Relaxed structures: R-3m Ba3As2O8(01-12) on Pnma CsPbBr3(010)

3 cells of Ba3As2O8(01-12) on 2 of CsPbBr3(010), with [01-1-1] along [001]; the film is strained by +1.7% and −2.3% in the plane and +0.3% along its normal. The learned potential PET-MAD placed the film on the substrate, for up to three pairs of terminations. DFT then relaxed up to 6 Å on each side of the interface, with the rest of the substrate held and the rest of the film rigid, and the same atoms of each slab alone.

The interface (24 As, 36 Ba, 48 Br, 16 Cs, 96 O and 16 Pb atoms), relaxed in r2SCAN+rVV10:
236
Lattice="7.9385 0 0 0 16.858 0 0 0 53.76" pbc="T T F"
Br 0.334 0.029 6.554
Br 3.622 4.257 6.559
Br 0.334 8.458 6.554
Br 3.622 12.686 6.559
Cs 7.91 3.66 6.841
Cs 4.011 7.874 6.841
Cs 7.91 12.089 6.841
Cs 4.011 16.303 6.841
Br 5.485 1.664 9.16
Br 6.424 5.88 9.163
Br 5.485 10.093 9.16
Br 6.424 14.309 9.163
Pb 3.96 4.213 9.481
Pb 0.011 8.424 9.477
Pb 3.96 12.642 9.481
Pb 0.011 16.853 9.477
Br 1.503 2.573 9.95
Br 2.468 6.785 9.95
Br 1.503 11.002 9.95
Br 2.468 15.214 9.95
Cs 3.791 0.582 12.513
Br 4.482 4.184 12.513
Cs 0.179 4.796 12.513
Br 7.426 8.398 12.513
Cs 3.791 9.011 12.513
Br 4.482 12.613 12.513
Cs 0.179 13.225 12.513
Br 7.426 16.827 12.513
Br 1.507 2.561 15.044
Br 2.463 6.776 15.044
Br 1.507 10.99 15.044
Br 2.463 15.204 15.044
Pb 0 0 15.452
Pb 3.969 4.215 15.452
Pb 0 8.429 15.452
Pb 3.969 12.643 15.452
Br 5.476 1.653 15.86
Br 6.432 5.868 15.86
Br 5.476 10.083 15.86
Br 6.432 14.297 15.86
Br 0.513 0.031 18.391
Cs 7.76 3.633 18.391
Br 3.457 4.245 18.391
Cs 4.148 7.847 18.391
Br 0.513 8.46 18.391
Cs 7.76 12.062 18.391
Br 3.457 12.674 18.391
Cs 4.148 16.276 18.391
Br 5.476 1.653 20.922
Br 6.432 5.868 20.922
Br 5.476 10.083 20.922
Br 6.432 14.297 20.922
Pb 0 0 21.33
Pb 3.969 4.215 21.33
Pb 0 8.429 21.33
Pb 3.969 12.643 21.33
Br 1.507 2.561 21.738
Br 2.463 6.776 21.738
Br 1.507 10.99 21.738
Br 2.463 15.204 21.738
Cs 4.057 8.988 23.864
Cs 0.07 13.389 24.13
Br 7.473 8.137 24.202
Br 4.512 4.108 24.279
Br 4.494 12.659 24.335
Br 7.481 0.097 24.382
Cs 3.776 0.466 24.404
Cs 0.176 4.648 24.364
Br 1.539 10.694 25.826
Br 2.565 7.064 26.32
Br 2.201 14.791 26.754
Br 1.785 2.436 26.966
Br 5.599 9.898 27.006
Pb 3.97 4.762 27.075
Pb 3.632 11.929 27.093
Pb 0.029 16.806 27.628
Br 6.317 6.225 27.662
Pb 0.33 8.625 27.716
Br 5.991 2.212 27.91
Br 6.418 14.193 28.066
O 2.865 10.486 29.052
O 3.22 5.613 29.368
Ba 4.129 8.171 29.385
O 0.798 6.933 29.521
O 2.745 16.826 29.476
O 0.223 10.138 29.61
Ba 3.584 14.275 29.686
Ba 3.434 2.615 29.8
O 0.054 16.847 30.062
As 1.672 10.8 30.227
As 1.82 5.83 30.315
O 1.618 12.455 30.585
O 1.319 4.266 30.72
As 1.619 16.793 30.716
O 5.001 12.55 31.291
O 5.032 4.051 31.409
O 5.222 6.918 31.435
O 5.17 9.682 31.354
Ba 7.405 13.893 31.422
O 5.035 1.297 31.479
Ba 7.342 2.647 31.493
O 5.12 15.317 31.481
Ba 7.556 8.313 31.588
O 1.817 15.373 31.634
O 1.825 1.294 31.718
O 1.964 9.925 31.657
O 2.109 6.666 31.77
As 5.335 11.146 32.176
As 5.35 5.465 32.281
As 5.314 16.746 32.355
O 6.933 11.247 32.76
O 6.927 5.383 32.901
O 6.856 16.78 33.044
Ba 3.623 8.323 33.252
Ba 3.6 2.675 33.434
Ba 3.61 13.927 33.383
O 4.203 5.461 33.542
O 4.218 11.151 33.473
O 4.117 16.707 33.57
O 0.725 2.726 33.928
O 0.72 13.914 33.916
O 0.764 8.336 33.967
Ba 1.329 5.522 34.095
Ba 1.318 11.089 34.086
Ba 1.294 16.735 34.153
O 5.972 8.298 34.429
O 5.939 2.649 34.485
O 5.938 13.915 34.486
As 7.485 2.686 35.154
As 7.485 8.305 35.154
As 7.485 13.925 35.154
O 3.027 1.334 35.819
O 2.975 4.062 35.845
O 3.027 6.953 35.819
O 2.975 9.682 35.845
O 3.027 12.572 35.819
O 2.975 15.301 35.845
Ba 5.341 5.5 35.987
Ba 5.341 11.119 35.987
Ba 5.341 16.739 35.987
O 7.711 1.316 36.135
O 7.711 6.935 36.135
O 7.711 12.554 36.135
O 7.651 4.044 36.158
O 7.651 9.663 36.158
O 7.651 15.282 36.158
As 3.193 2.69 36.825
As 3.193 8.309 36.825
As 3.193 13.929 36.825
O 4.72 2.63 37.549
O 4.72 8.249 37.549
O 4.72 13.869 37.549
Ba 1.424 5.499 37.852
Ba 1.424 11.118 37.852
Ba 1.424 16.737 37.852
O 2 2.719 38.038
O 2 8.338 38.038
O 2 13.958 38.038
O 6.523 5.466 38.46
O 6.523 11.086 38.46
O 6.523 16.705 38.46
Ba 7.099 2.686 38.649
Ba 7.099 8.306 38.649
Ba 7.099 13.925 38.649
O 3.801 5.543 38.96
O 3.801 11.163 38.96
O 3.801 16.782 38.96
As 5.332 5.495 39.676
As 5.332 11.115 39.676
As 5.332 16.734 39.676
O 0.874 4.143 40.341
O 0.874 9.763 40.341
O 0.874 15.382 40.341
O 0.821 1.253 40.367
O 0.821 6.872 40.367
O 0.821 12.491 40.367
Ba 3.187 2.69 40.509
Ba 3.187 8.31 40.509
Ba 3.187 13.929 40.509
O 5.497 1.234 40.68
O 5.558 4.125 40.657
O 5.497 6.853 40.68
O 5.558 9.745 40.657
O 5.497 12.473 40.68
O 5.558 15.364 40.657
As 1.04 5.5 41.347
As 1.04 11.119 41.347
As 1.04 16.738 41.347
O 2.574 5.516 42.039
O 2.574 11.135 42.039
O 2.574 16.755 42.039
Ba 7.19 2.683 42.419
Ba 7.19 8.302 42.419
Ba 7.19 13.921 42.419
O 7.788 5.482 42.563
O 7.788 11.102 42.563
O 7.788 16.721 42.563
O 4.356 2.696 43.016
O 4.356 8.315 43.016
O 4.356 13.935 43.016
Ba 4.922 5.497 43.116
Ba 4.922 11.116 43.116
Ba 4.922 16.735 43.116
O 1.633 2.693 43.482
O 1.633 8.312 43.482
O 1.633 13.932 43.482
As 3.152 2.69 44.232
As 3.152 8.309 44.232
As 3.152 13.929 44.232
O 6.546 1.29 44.953
O 6.559 4.08 44.965
Ba 1.02 5.5 44.973
O 6.546 6.909 44.953
O 6.559 9.699 44.965
Ba 1.02 11.119 44.973
O 6.546 12.529 44.953
O 6.559 15.318 44.965
Ba 1.02 16.738 44.973
O 3.353 1.255 45.109
O 3.35 4.119 45.12
O 3.353 6.875 45.109
O 3.35 9.739 45.12
O 3.353 12.494 45.109
O 3.35 15.358 45.12
As 6.817 2.68 45.941
As 6.817 8.299 45.941
As 6.817 13.919 45.941
O 0.484 2.665 46.396
O 0.484 8.285 46.396
O 0.484 13.904 46.396
Ba 4.962 5.491 46.669
Ba 4.962 11.111 46.669
Ba 4.962 16.73 46.669
O 5.647 2.682 47.162
O 5.647 8.302 47.162
O 5.647 13.921 47.162

The strained slab of R-3m Ba3As2O8(01-12) alone (24 As, 36 Ba and 96 O atoms), relaxed in r2SCAN+rVV10:
156
Lattice="7.9385 0 0 0 16.858 0 0 0 32" pbc="T T F"
O 2.85 0.031 7.086
O 2.854 5.659 7.084
O 2.851 11.273 7.085
Ba 3.541 2.761 7.572
Ba 3.544 8.381 7.572
Ba 3.544 13.998 7.573
O 0.108 0.32 7.803
O 0.112 5.965 7.79
O 0.109 11.568 7.8
As 1.677 0.027 8.298
As 1.675 5.654 8.291
As 1.676 11.268 8.296
O 5.162 4.082 9.127
O 1.812 4.162 9.141
O 5.163 9.703 9.129
O 5.163 15.321 9.13
O 5.119 1.323 9.156
O 5.121 6.944 9.157
O 1.82 9.781 9.151
O 5.122 12.563 9.157
O 1.824 15.4 9.157
Ba 7.479 2.603 9.324
Ba 7.481 8.228 9.321
Ba 7.482 13.848 9.321
O 2.036 1.303 9.404
O 2.038 6.92 9.408
O 2.038 12.541 9.405
As 5.348 5.508 10.021
As 5.349 11.128 10.023
As 5.347 16.747 10.023
O 6.882 5.533 10.742
O 6.881 11.154 10.747
O 6.88 16.775 10.747
Ba 3.603 2.693 11.15
Ba 3.603 8.313 11.149
Ba 3.603 13.933 11.149
O 4.162 5.468 11.25
O 4.161 11.089 11.251
O 4.16 16.709 11.251
O 0.747 2.716 11.708
O 0.747 8.336 11.708
O 0.747 13.956 11.708
Ba 1.333 5.506 11.828
Ba 1.333 11.125 11.829
Ba 1.333 16.744 11.831
O 5.959 2.671 12.219
O 5.959 8.29 12.22
O 5.959 13.91 12.22
As 7.489 2.693 12.916
As 7.489 8.312 12.916
As 7.489 13.932 12.916
O 3.031 1.341 13.582
O 2.979 4.069 13.608
O 3.031 6.96 13.582
O 2.979 9.689 13.608
O 3.031 12.58 13.582
O 2.979 15.308 13.608
Ba 5.345 5.507 13.749
Ba 5.345 11.127 13.749
Ba 5.345 16.746 13.749
O 7.715 1.323 13.897
O 7.655 4.051 13.92
O 7.715 6.942 13.897
O 7.655 9.67 13.92
O 7.715 12.562 13.897
O 7.655 15.29 13.92
As 3.198 2.697 14.587
As 3.198 8.316 14.587
As 3.198 13.936 14.587
O 4.724 2.638 15.312
O 4.724 8.257 15.312
O 4.724 13.876 15.312
Ba 1.429 5.506 15.615
Ba 1.429 11.125 15.615
Ba 1.429 16.745 15.615
O 2.004 2.727 15.801
O 2.004 8.346 15.801
O 2.004 13.965 15.801
O 6.528 5.473 16.223
O 6.528 11.093 16.223
O 6.528 16.712 16.223
Ba 7.104 2.694 16.412
Ba 7.104 8.313 16.412
Ba 7.104 13.932 16.412
O 3.806 5.551 16.722
O 3.806 11.17 16.722
O 3.806 16.789 16.722
As 5.336 5.503 17.438
As 5.336 11.122 17.438
As 5.336 16.741 17.438
O 0.826 1.26 18.13
O 0.878 4.151 18.104
O 0.826 6.879 18.13
O 0.878 9.77 18.104
O 0.826 12.498 18.13
O 0.878 15.389 18.104
Ba 3.192 2.698 18.271
Ba 3.192 8.317 18.271
Ba 3.192 13.936 18.271
O 5.502 1.241 18.442
O 5.562 4.133 18.419
O 5.502 6.861 18.442
O 5.562 9.752 18.419
O 5.502 12.48 18.442
O 5.562 15.371 18.419
As 1.044 5.507 19.109
As 1.044 11.126 19.109
As 1.044 16.745 19.109
O 2.579 5.523 19.801
O 2.579 11.143 19.801
O 2.579 16.762 19.801
Ba 7.195 2.69 20.182
Ba 7.195 8.309 20.182
Ba 7.195 13.929 20.182
O 7.792 5.489 20.326
O 7.792 11.109 20.326
O 7.792 16.728 20.326
O 4.36 2.703 20.779
O 4.36 8.323 20.779
O 4.36 13.942 20.779
Ba 4.926 5.504 20.878
Ba 4.926 11.123 20.878
Ba 4.926 16.743 20.878
O 1.637 2.7 21.245
O 1.637 8.32 21.245
O 1.637 13.939 21.245
As 3.157 2.697 21.994
As 3.157 8.317 21.994
As 3.157 13.936 21.994
O 6.55 1.297 22.716
O 6.563 4.087 22.727
Ba 1.024 5.507 22.736
O 6.55 6.917 22.716
O 6.563 9.706 22.727
Ba 1.024 11.126 22.736
O 6.55 12.536 22.716
O 6.563 15.325 22.727
Ba 1.024 16.746 22.736
O 3.357 1.263 22.872
O 3.354 4.127 22.883
O 3.357 6.882 22.872
O 3.354 9.746 22.883
O 3.357 12.501 22.872
O 3.354 15.365 22.883
As 6.822 2.687 23.704
As 6.822 8.307 23.704
As 6.822 13.926 23.704
O 0.488 2.673 24.159
O 0.488 8.292 24.159
O 0.488 13.911 24.159
Ba 4.966 5.499 24.432
Ba 4.966 11.118 24.432
Ba 4.966 16.737 24.432
O 5.652 2.69 24.925
O 5.652 8.309 24.925
O 5.652 13.928 24.925

The interface (24 As, 36 Ba, 48 Br, 16 Cs, 96 O and 16 Pb atoms), relaxed in r2SCAN+rVV10:
236
Lattice="7.9385 0 0 0 16.858 0 0 0 53.76" pbc="T T F"
Br 1.505 2.503 6.766
Br 2.477 6.724 6.766
Br 1.505 10.932 6.766
Br 2.477 15.153 6.766
Pb 3.928 4.142 6.989
Pb 0.044 8.354 6.989
Pb 3.928 12.571 6.989
Pb 0.044 16.783 6.989
Br 5.606 1.722 7.548
Br 5.606 10.151 7.548
Br 6.309 5.936 7.554
Br 6.309 14.365 7.554
Br 0.515 0.004 9.815
Br 3.457 4.221 9.819
Br 0.515 8.433 9.815
Br 3.457 12.65 9.819
Cs 7.768 3.653 9.865
Cs 4.153 7.87 9.864
Cs 7.768 12.082 9.865
Cs 4.153 16.299 9.864
Br 5.476 1.653 12.411
Br 6.432 5.868 12.411
Br 5.476 10.083 12.411
Br 6.432 14.297 12.411
Pb 0 0 12.819
Pb 3.969 4.215 12.819
Pb 0 8.429 12.819
Pb 3.969 12.643 12.819
Br 1.507 2.561 13.228
Br 2.463 6.776 13.228
Br 1.507 10.99 13.228
Br 2.463 15.204 13.228
Cs 3.791 0.582 15.759
Br 4.482 4.184 15.759
Cs 0.179 4.796 15.759
Br 7.426 8.398 15.759
Cs 3.791 9.011 15.759
Br 4.482 12.613 15.759
Cs 0.179 13.225 15.759
Br 7.426 16.827 15.759
Br 1.507 2.561 18.29
Br 2.463 6.776 18.29
Br 1.507 10.99 18.29
Br 2.463 15.204 18.29
Pb 0 0 18.698
Pb 3.969 4.215 18.698
Pb 0 8.429 18.698
Pb 3.969 12.643 18.698
Br 5.476 1.653 19.106
Br 6.432 5.868 19.106
Br 5.476 10.083 19.106
Br 6.432 14.297 19.106
Br 0.513 0.031 21.637
Cs 7.76 3.633 21.637
Br 3.457 4.245 21.637
Cs 4.148 7.847 21.637
Br 0.513 8.46 21.637
Cs 7.76 12.062 21.637
Br 3.457 12.674 21.637
Cs 4.148 16.276 21.637
Br 6.276 5.964 23.996
Br 5.629 10.168 23.962
Br 6.347 14.384 24
Br 5.692 1.571 24.41
Pb 3.951 4.08 24.545
Pb 0.033 8.466 24.525
Br 1.525 10.956 24.497
Pb 3.924 12.482 24.724
Br 2.543 6.721 24.946
Pb 0.079 16.612 24.894
Br 1.618 2.438 25.333
Br 2.57 15.002 25.977
Cs 7.926 5.227 26.938
Cs 7.32 12.436 26.899
Br 4.069 11.218 27.395
Br 4.67 4.201 27.487
Br 7.577 8.993 27.483
Br 7.183 15.8 27.684
Cs 4.403 0.905 27.985
Cs 4.465 7.498 28.063
O 1.534 1.375 29.145
O 1.592 6.641 29.14
O 1.29 12.532 29.193
Ba 2.046 9.874 29.532
Ba 2.021 15.206 29.465
Ba 2.267 3.999 29.649
O 6.802 6.318 29.63
O 6.707 1.733 29.747
O 6.536 12.48 29.986
As 0.307 1.357 30.306
As 0.357 6.739 30.294
As 0.193 12.518 30.476
O 3.757 8.3 31.039
O 3.742 16.705 31.037
O 0.375 8.245 31.097
O 3.842 2.67 31.179
Ba 6.17 4.065 31.214
O 3.83 5.463 31.171
O 3.675 11.079 31.233
O 3.667 13.93 31.189
O 0.386 16.732 31.158
Ba 6.033 9.826 31.347
Ba 6.031 15.235 31.346
O 0.649 2.61 31.441
O 0.505 11.132 31.432
O 0.482 13.903 31.43
O 0.647 5.523 31.469
As 3.98 1.211 32.019
As 3.984 6.922 32.008
As 3.891 12.518 32.09
O 5.505 1.117 32.743
O 5.522 7.001 32.709
O 5.427 12.516 32.814
Ba 2.176 9.69 33.145
Ba 2.167 15.326 33.128
O 2.785 1.198 33.237
Ba 2.225 4.074 33.162
O 2.796 6.95 33.234
O 2.706 12.52 33.316
O 7.257 4.094 33.708
O 7.274 9.716 33.718
O 7.277 15.331 33.723
Ba 7.862 1.277 33.835
Ba 7.859 6.878 33.831
Ba 7.852 12.518 33.927
O 4.547 9.691 34.228
O 4.546 15.277 34.229
O 4.535 4.054 34.264
As 6.078 4.075 34.927
As 6.078 9.695 34.927
As 6.078 15.314 34.927
O 1.621 2.723 35.593
O 1.568 5.452 35.618
O 1.621 8.343 35.593
O 1.568 11.071 35.618
O 1.621 13.962 35.593
O 1.568 16.691 35.618
Ba 3.934 1.27 35.76
Ba 3.934 6.89 35.76
Ba 3.934 12.509 35.76
O 6.304 2.705 35.908
O 6.244 5.433 35.931
O 6.304 8.325 35.908
O 6.244 11.053 35.931
O 6.304 13.944 35.908
O 6.244 16.672 35.931
As 1.787 4.08 36.598
As 1.787 9.699 36.598
As 1.787 15.318 36.598
O 3.313 4.02 37.322
O 3.313 9.639 37.322
O 3.313 15.258 37.322
Ba 0.018 1.269 37.626
Ba 0.018 6.888 37.626
Ba 0.018 12.508 37.626
O 0.593 4.109 37.811
O 0.593 9.728 37.811
O 0.593 15.348 37.811
O 5.117 1.236 38.233
O 5.117 6.856 38.233
O 5.117 12.475 38.233
Ba 5.693 4.076 38.423
Ba 5.693 9.695 38.423
Ba 5.693 15.315 38.423
O 2.395 1.314 38.733
O 2.395 6.933 38.733
O 2.395 12.552 38.733
As 3.925 1.266 39.449
As 3.925 6.885 39.449
As 3.925 12.504 39.449
O 7.353 2.642 40.14
O 7.406 5.533 40.115
O 7.353 8.261 40.14
O 7.406 11.152 40.115
O 7.353 13.881 40.14
O 7.406 16.772 40.115
Ba 1.781 4.08 40.282
Ba 1.781 9.699 40.282
Ba 1.781 15.319 40.282
O 4.151 5.515 40.43
O 4.151 11.134 40.43
O 4.151 16.753 40.43
O 4.091 2.623 40.453
O 4.091 8.243 40.453
O 4.091 13.862 40.453
As 7.572 1.27 41.12
As 7.572 6.889 41.12
As 7.572 12.509 41.12
O 1.168 1.286 41.812
O 1.168 6.905 41.812
O 1.168 12.525 41.812
Ba 5.784 4.072 42.192
Ba 5.784 9.692 42.192
Ba 5.784 15.311 42.192
O 6.381 1.252 42.337
O 6.381 6.872 42.337
O 6.381 12.491 42.337
O 2.949 4.086 42.789
O 2.949 9.705 42.789
O 2.949 15.324 42.789
Ba 3.515 1.267 42.889
Ba 3.515 6.886 42.889
Ba 3.515 12.506 42.889
O 0.226 4.083 43.256
O 0.226 9.702 43.256
O 0.226 15.321 43.256
As 1.746 4.08 44.005
As 1.746 9.699 44.005
As 1.746 15.318 44.005
Ba 7.552 1.27 44.746
O 5.139 2.68 44.727
O 5.152 5.469 44.738
Ba 7.552 6.889 44.746
O 5.139 8.299 44.727
O 5.152 11.088 44.738
Ba 7.552 12.509 44.746
O 5.139 13.918 44.727
O 5.152 16.708 44.738
O 1.946 2.645 44.883
O 1.944 5.509 44.894
O 1.946 8.264 44.883
O 1.944 11.128 44.894
O 1.946 13.884 44.883
O 1.944 16.748 44.894
As 5.411 4.07 45.715
As 5.411 9.689 45.715
As 5.411 15.308 45.715
O 7.016 4.055 46.17
O 7.016 9.674 46.17
O 7.016 15.294 46.17
Ba 3.556 1.262 46.442
Ba 3.556 6.881 46.442
Ba 3.556 12.5 46.442
O 4.241 4.072 46.936
O 4.241 9.691 46.936
O 4.241 15.311 46.936
